Relaxed structures from a DFT study of ClF3 adsorbed on bare rutile TiO2(110)

They can include metastable forms and reference structures, such as a clean host or a free molecule. Learned potentials proposed many of the starting structures, and made any amorphous part.

A slab (ClF3H12O78Ti36), relaxed in r2SCAN+rVV10 with the first 54 atoms held:
130
Lattice="10.9719 0 0 3.3121 10.4601 0 0 0 31" pbc="T T F"
H 0.693 0.504 5
H 3.074 2.247 5
H 5.455 3.991 5
H 7.835 5.734 5
H 10.216 7.477 5
H 12.597 9.221 5
H 6.201 1.511 5.433
O 2.484 1.582 5.391
O 4.865 3.325 5.391
H 8.581 3.255 5.433
H 10.962 4.998 5.433
O 7.245 5.068 5.391
H 2.371 6.741 5.433
O 9.626 6.812 5.391
H 4.751 8.485 5.433
O 12.007 8.555 5.391
H 7.132 10.228 5.433
O 3.415 10.299 5.391
O 6.676 0.872 6.001
O 9.057 2.615 6.001
O 11.438 4.358 6.001
O 2.846 6.102 6.001
O 5.227 7.845 6.001
O 7.608 9.588 6.001
Ti 0 0 7.27
Ti 5.486 0 7.27
O 9.032 0.152 7.27
O 4.321 1.591 7.27
Ti 2.381 1.743 7.27
Ti 7.867 1.743 7.27
O 11.413 1.895 7.27
O 6.701 3.335 7.27
Ti 4.761 3.487 7.27
Ti 10.247 3.487 7.27
O 2.821 3.639 7.27
O 9.082 5.078 7.27
Ti 1.656 5.23 7.27
Ti 7.142 5.23 7.27
O 5.202 5.382 7.27
O 11.463 6.821 7.27
Ti 4.037 6.973 7.27
Ti 9.523 6.973 7.27
O 7.583 7.125 7.27
O 2.871 8.565 7.27
Ti 6.417 8.717 7.27
Ti 11.903 8.717 7.27
O 9.963 8.869 7.27
O 5.252 10.308 7.27
O 6.676 0.872 8.538
O 9.057 2.615 8.538
O 11.438 4.358 8.538
O 2.846 6.102 8.538
O 5.227 7.845 8.538
O 7.608 9.588 8.538
O 2.393 1.716 9.308
O 4.788 3.471 9.301
O 7.165 5.213 9.307
O 9.544 6.955 9.3
O 11.943 8.711 9.31
O 3.333 10.44 9.321
Ti 3.597 2.571 10.437
Ti 10.765 7.819 10.44
Ti 1.211 0.812 10.507
O 11.024 2.436 10.541
O 2.435 4.177 10.537
Ti 5.989 4.321 10.467
O 4.815 5.917 10.543
Ti 8.377 6.064 10.465
O 7.199 7.662 10.543
O 9.579 9.409 10.539
Ti 13.151 9.568 10.516
O 8.643 0.692 10.558
O 4.738 1.026 10.562
O 7.124 2.773 10.567
O 9.504 4.515 10.564
O 11.883 6.254 10.563
O 3.294 8.001 10.582
O 5.675 9.742 10.578
Ti 6.704 0.843 10.684
Ti 9.093 2.579 10.678
Ti 11.474 4.32 10.674
Ti 2.875 6.071 10.683
Ti 5.263 7.805 10.684
Ti 7.644 9.551 10.681
O 2.393 1.758 11.833
O 4.775 3.479 11.841
O 7.157 5.224 11.845
O 9.537 6.966 11.838
O 11.9 8.7 11.834
O 0.018 0.01 11.888
O 6.69 0.852 12.526
O 9.101 2.595 12.528
O 11.467 4.314 12.526
O 2.876 6.06 12.526
O 5.266 7.797 12.525
O 7.653 9.554 12.525
Ti 2.441 1.711 13.614
Ti 4.784 3.476 13.63
Ti 7.164 5.211 13.636
Ti 9.548 6.952 13.627
Ti 11.903 8.703 13.623
Ti 3.337 10.378 13.771
O 9.059 0.082 13.901
O 6.701 3.356 13.95
O 11.45 6.835 13.937
O 2.848 8.553 13.895
O 5.28 10.328 13.872
O 4.326 1.614 13.955
Ti 7.894 1.722 14.006
Ti 10.258 3.491 13.993
O 2.883 3.579 13.971
O 9.071 5.096 13.954
Ti 1.683 5.207 14.009
O 5.258 5.321 13.978
Ti 4.069 6.937 14.009
O 7.635 7.061 13.975
Ti 6.45 8.688 14.002
O 10.006 8.803 13.97
Ti 8.825 10.437 14.012
O 11.523 1.864 14.09
O 6.707 0.85 15.073
O 9.094 2.583 15.069
O 11.44 4.364 15.07
O 2.865 6.086 15.074
O 5.233 7.85 15.065
O 7.62 9.581 15.073
F 3.322 10.383 15.832
Cl 0.898 1.498 16.459
F 1.731 2.811 17.048
F 0.95 0.758 17.909

A slab (ClF3H12O78Ti36), relaxed in r2SCAN+rVV10 with the first 54 atoms held:
130
Lattice="10.9719 0 0 3.3121 10.4601 0 0 0 31" pbc="T T F"
H 0.693 0.504 5
H 3.074 2.247 5
H 5.455 3.991 5
H 7.835 5.734 5
H 10.216 7.477 5
H 12.597 9.221 5
H 6.201 1.511 5.433
O 2.484 1.582 5.391
O 4.865 3.325 5.391
H 8.581 3.255 5.433
H 10.962 4.998 5.433
O 7.245 5.068 5.391
H 2.371 6.741 5.433
O 9.626 6.812 5.391
H 4.751 8.485 5.433
O 12.007 8.555 5.391
H 7.132 10.228 5.433
O 3.415 10.299 5.391
O 6.676 0.872 6.001
O 9.057 2.615 6.001
O 11.438 4.358 6.001
O 2.846 6.102 6.001
O 5.227 7.845 6.001
O 7.608 9.588 6.001
Ti 0 0 7.27
Ti 5.486 0 7.27
O 9.032 0.152 7.27
O 4.321 1.591 7.27
Ti 2.381 1.743 7.27
Ti 7.867 1.743 7.27
O 11.413 1.895 7.27
O 6.701 3.335 7.27
Ti 4.761 3.487 7.27
Ti 10.247 3.487 7.27
O 2.821 3.639 7.27
O 9.082 5.078 7.27
Ti 1.656 5.23 7.27
Ti 7.142 5.23 7.27
O 5.202 5.382 7.27
O 11.463 6.821 7.27
Ti 4.037 6.973 7.27
Ti 9.523 6.973 7.27
O 7.583 7.125 7.27
O 2.871 8.565 7.27
Ti 6.417 8.717 7.27
Ti 11.903 8.717 7.27
O 9.963 8.869 7.27
O 5.252 10.308 7.27
O 6.676 0.872 8.538
O 9.057 2.615 8.538
O 11.438 4.358 8.538
O 2.846 6.102 8.538
O 5.227 7.845 8.538
O 7.608 9.588 8.538
O 2.391 1.721 9.31
O 4.782 3.475 9.302
O 7.162 5.218 9.307
O 9.541 6.96 9.301
O 11.936 8.711 9.307
O 3.335 10.447 9.319
Ti 3.596 2.575 10.448
Ti 10.76 7.819 10.445
Ti 1.213 0.826 10.504
O 2.431 4.178 10.544
Ti 5.987 4.321 10.466
O 4.814 5.921 10.548
Ti 8.371 6.069 10.466
O 7.196 7.666 10.549
O 9.576 9.411 10.543
Ti 13.148 9.565 10.501
O 8.642 0.694 10.553
O 4.74 1.028 10.559
O 11.023 2.438 10.556
O 7.118 2.773 10.558
O 9.501 4.518 10.558
O 11.883 6.26 10.558
O 3.292 8 10.575
O 5.673 9.744 10.575
Ti 6.705 0.841 10.676
Ti 9.087 2.584 10.677
Ti 11.467 4.331 10.678
Ti 2.877 6.07 10.684
Ti 5.26 7.812 10.686
Ti 7.638 9.559 10.685
O 2.405 1.747 11.838
O 4.774 3.48 11.84
O 7.156 5.224 11.844
O 9.538 6.969 11.839
O 11.903 8.709 11.832
O 3.324 10.453 11.878
O 6.694 0.857 12.527
O 9.069 2.603 12.52
O 11.455 4.348 12.526
O 2.869 6.065 12.529
O 5.26 7.811 12.529
O 7.645 9.565 12.531
Ti 2.399 1.731 13.63
Ti 4.775 3.474 13.632
Ti 7.159 5.219 13.637
Ti 9.542 6.963 13.631
Ti 11.921 8.702 13.622
Ti 3.337 10.439 13.737
O 11.473 1.858 13.931
O 2.847 8.562 13.903
O 5.269 10.338 13.912
O 9.062 0.087 13.955
O 4.318 1.62 13.959
Ti 7.872 1.735 13.987
O 6.692 3.361 13.959
Ti 10.27 3.483 13.991
O 2.874 3.587 13.971
O 9.07 5.103 13.957
Ti 1.677 5.218 14.012
O 5.253 5.327 13.973
O 11.448 6.843 13.957
Ti 4.057 6.956 14.008
O 7.631 7.069 13.973
Ti 6.439 8.7 14.011
O 10.008 8.81 13.97
Ti 8.816 10.445 14.014
O 6.71 0.854 15.078
O 9.081 2.593 15.063
O 11.453 4.338 15.075
O 2.861 6.093 15.078
O 5.233 7.847 15.073
O 7.625 9.578 15.079
F 3.387 10.38 15.915
Cl 9.882 0.75 17.081
F 10.926 1.954 17.097
F 8.9 1.556 18.146

A slab (ClF3H12O78Ti36), relaxed in r2SCAN+rVV10 with the first 54 atoms held:
130
Lattice="10.9719 0 0 3.3121 10.4601 0 0 0 31" pbc="T T F"
H 0.693 0.504 5
H 3.074 2.247 5
H 5.455 3.991 5
H 7.835 5.734 5
H 10.216 7.477 5
H 12.597 9.221 5
H 6.201 1.511 5.433
O 2.484 1.582 5.391
O 4.865 3.325 5.391
H 8.581 3.255 5.433
H 10.962 4.998 5.433
O 7.245 5.068 5.391
H 2.371 6.741 5.433
O 9.626 6.812 5.391
H 4.751 8.485 5.433
O 12.007 8.555 5.391
H 7.132 10.228 5.433
O 3.415 10.299 5.391
O 6.676 0.872 6.001
O 9.057 2.615 6.001
O 11.438 4.358 6.001
O 2.846 6.102 6.001
O 5.227 7.845 6.001
O 7.608 9.588 6.001
Ti 0 0 7.27
Ti 5.486 0 7.27
O 9.032 0.152 7.27
O 4.321 1.591 7.27
Ti 2.381 1.743 7.27
Ti 7.867 1.743 7.27
O 11.413 1.895 7.27
O 6.701 3.335 7.27
Ti 4.761 3.487 7.27
Ti 10.247 3.487 7.27
O 2.821 3.639 7.27
O 9.082 5.078 7.27
Ti 1.656 5.23 7.27
Ti 7.142 5.23 7.27
O 5.202 5.382 7.27
O 11.463 6.821 7.27
Ti 4.037 6.973 7.27
Ti 9.523 6.973 7.27
O 7.583 7.125 7.27
O 2.871 8.565 7.27
Ti 6.417 8.717 7.27
Ti 11.903 8.717 7.27
O 9.963 8.869 7.27
O 5.252 10.308 7.27
O 6.676 0.872 8.538
O 9.057 2.615 8.538
O 11.438 4.358 8.538
O 2.846 6.102 8.538
O 5.227 7.845 8.538
O 7.608 9.588 8.538
O 2.412 1.748 9.31
O 4.773 3.479 9.322
O 7.145 5.216 9.308
O 9.541 6.97 9.301
O 11.919 8.71 9.307
O 3.326 10.452 9.301
Ti 1.223 0.871 10.44
Ti 8.338 6.085 10.437
Ti 3.612 2.616 10.516
Ti 5.946 4.334 10.507
O 9.498 4.52 10.549
Ti 10.734 7.829 10.468
Ti 13.115 9.583 10.465
O 8.642 0.697 10.553
O 4.738 1.031 10.57
O 11.019 2.44 10.552
O 7.119 2.775 10.553
O 2.431 4.184 10.572
O 4.81 5.929 10.567
O 11.875 6.265 10.554
O 7.19 7.666 10.552
O 3.287 8.01 10.555
O 9.575 9.415 10.556
O 5.67 9.752 10.551
Ti 6.692 0.862 10.678
Ti 9.068 2.612 10.675
Ti 11.452 4.345 10.684
Ti 2.86 6.093 10.685
Ti 5.238 7.842 10.682
Ti 7.625 9.575 10.685
O 2.378 1.725 11.835
O 7.174 5.217 11.834
O 9.535 6.967 11.842
O 11.917 8.712 11.845
O 3.325 10.455 11.839
O 4.794 3.477 11.888
O 6.698 0.882 12.529
O 9.052 2.618 12.527
O 11.435 4.361 12.527
O 2.84 6.115 12.525
O 5.236 7.86 12.526
O 7.621 9.57 12.527
Ti 0.009 0.001 13.628
Ti 2.388 1.719 13.624
Ti 7.15 5.268 13.615
Ti 9.54 6.969 13.631
Ti 11.912 8.714 13.637
Ti 4.714 3.504 13.771
O 4.284 1.607 13.896
O 11.445 1.848 13.945
O 2.827 3.589 13.904
O 5.251 5.372 13.879
Ti 5.495 0.002 14.007
O 9.069 0.105 13.963
Ti 7.896 1.722 13.994
Ti 10.255 3.489 14.011
O 9.067 5.123 13.964
Ti 12.626 5.241 14.01
O 11.444 6.862 13.972
Ti 4.041 6.983 14.003
O 7.629 7.092 13.964
O 2.849 8.603 13.968
Ti 6.426 8.719 14.014
O 10.006 8.831 13.958
O 5.225 10.337 13.964
O 6.728 3.417 14.082
O 6.677 0.888 15.07
O 9.083 2.588 15.072
O 11.448 4.354 15.074
O 2.873 6.078 15.067
O 5.243 7.831 15.074
O 7.616 9.597 15.074
F 4.723 3.482 15.834
Cl 6.487 3.872 16.455
F 7.987 4.288 17.042
F 5.795 4.157 17.901

A slab (ClF3H12O78Ti36), relaxed in r2SCAN+rVV10 with the first 54 atoms held:
130
Lattice="10.9719 0 0 3.3121 10.4601 0 0 0 31" pbc="T T F"
H 0.693 0.504 5
H 3.074 2.247 5
H 5.455 3.991 5
H 7.835 5.734 5
H 10.216 7.477 5
H 12.597 9.221 5
H 6.201 1.511 5.433
O 2.484 1.582 5.391
O 4.865 3.325 5.391
H 8.581 3.255 5.433
H 10.962 4.998 5.433
O 7.245 5.068 5.391
H 2.371 6.741 5.433
O 9.626 6.812 5.391
H 4.751 8.485 5.433
O 12.007 8.555 5.391
H 7.132 10.228 5.433
O 3.415 10.299 5.391
O 6.676 0.872 6.001
O 9.057 2.615 6.001
O 11.438 4.358 6.001
O 2.846 6.102 6.001
O 5.227 7.845 6.001
O 7.608 9.588 6.001
Ti 0 0 7.27
Ti 5.486 0 7.27
O 9.032 0.152 7.27
O 4.321 1.591 7.27
Ti 2.381 1.743 7.27
Ti 7.867 1.743 7.27
O 11.413 1.895 7.27
O 6.701 3.335 7.27
Ti 4.761 3.487 7.27
Ti 10.247 3.487 7.27
O 2.821 3.639 7.27
O 9.082 5.078 7.27
Ti 1.656 5.23 7.27
Ti 7.142 5.23 7.27
O 5.202 5.382 7.27
O 11.463 6.821 7.27
Ti 4.037 6.973 7.27
Ti 9.523 6.973 7.27
O 7.583 7.125 7.27
O 2.871 8.565 7.27
Ti 6.417 8.717 7.27
Ti 11.903 8.717 7.27
O 9.963 8.869 7.27
O 5.252 10.308 7.27
O 6.676 0.872 8.538
O 9.057 2.615 8.538
O 11.438 4.358 8.538
O 2.846 6.102 8.538
O 5.227 7.845 8.538
O 7.608 9.588 8.538
O 2.4 1.737 9.294
O 4.776 3.482 9.306
O 7.158 5.221 9.294
O 9.557 6.976 9.299
O 11.924 8.706 9.317
O 3.315 10.44 9.3
Ti 1.18 0.829 10.416
Ti 8.392 6.111 10.415
O 4.734 1.031 10.544
O 11.013 2.439 10.539
Ti 3.583 2.598 10.468
O 7.121 2.779 10.544
Ti 5.982 4.352 10.468
O 9.502 4.512 10.542
O 7.196 7.678 10.539
O 5.675 9.744 10.542
O 8.64 0.712 10.556
Ti 9.082 2.601 10.596
O 2.428 4.181 10.553
O 4.814 5.928 10.553
O 11.885 6.247 10.573
Ti 10.792 7.873 10.571
O 3.303 7.997 10.573
O 9.559 9.419 10.556
Ti 13.06 9.534 10.571
Ti 7.624 9.569 10.596
Ti 6.688 0.866 10.687
Ti 11.455 4.35 10.681
Ti 2.866 6.087 10.681
Ti 5.241 7.832 10.681
O 2.392 1.739 11.835
O 4.778 3.478 11.842
O 7.156 5.227 11.835
O 9.525 6.944 11.825
O 3.353 10.459 11.826
O 11.917 8.713 11.853
O 6.672 0.889 12.525
O 9.062 2.627 12.512
O 11.444 4.332 12.537
O 2.873 6.077 12.535
O 5.261 7.838 12.537
O 7.605 9.594 12.512
Ti 2.384 1.741 13.623
Ti 4.785 3.467 13.636
Ti 7.156 5.235 13.623
Ti 9.547 6.963 13.616
Ti 3.327 10.443 13.617
O 9.094 0.154 13.861
O 4.317 1.616 13.95
Ti 7.981 1.816 13.864
O 11.431 6.833 13.927
O 2.881 8.607 13.927
O 9.954 8.819 13.861
Ti 8.705 10.382 13.863
O 11.459 1.855 13.95
O 6.691 3.355 13.95
Ti 10.298 3.51 14.012
O 2.871 3.591 13.965
O 9.062 5.102 13.956
Ti 1.685 5.228 14.007
O 5.244 5.329 13.965
Ti 4.042 6.954 14.007
O 7.619 7.077 13.95
Ti 6.391 8.684 14.012
Ti 11.905 8.727 14.043
O 5.247 10.343 13.956
O 6.73 0.81 15.081
O 9.063 2.593 15.05
O 11.461 4.358 15.085
O 2.849 6.111 15.078
O 5.232 7.831 15.085
O 7.638 9.585 15.05
F 11.814 8.852 15.822
Cl 6.978 0.47 16.799
F 6.028 1.761 17.133
F 7.13 0.259 18.508
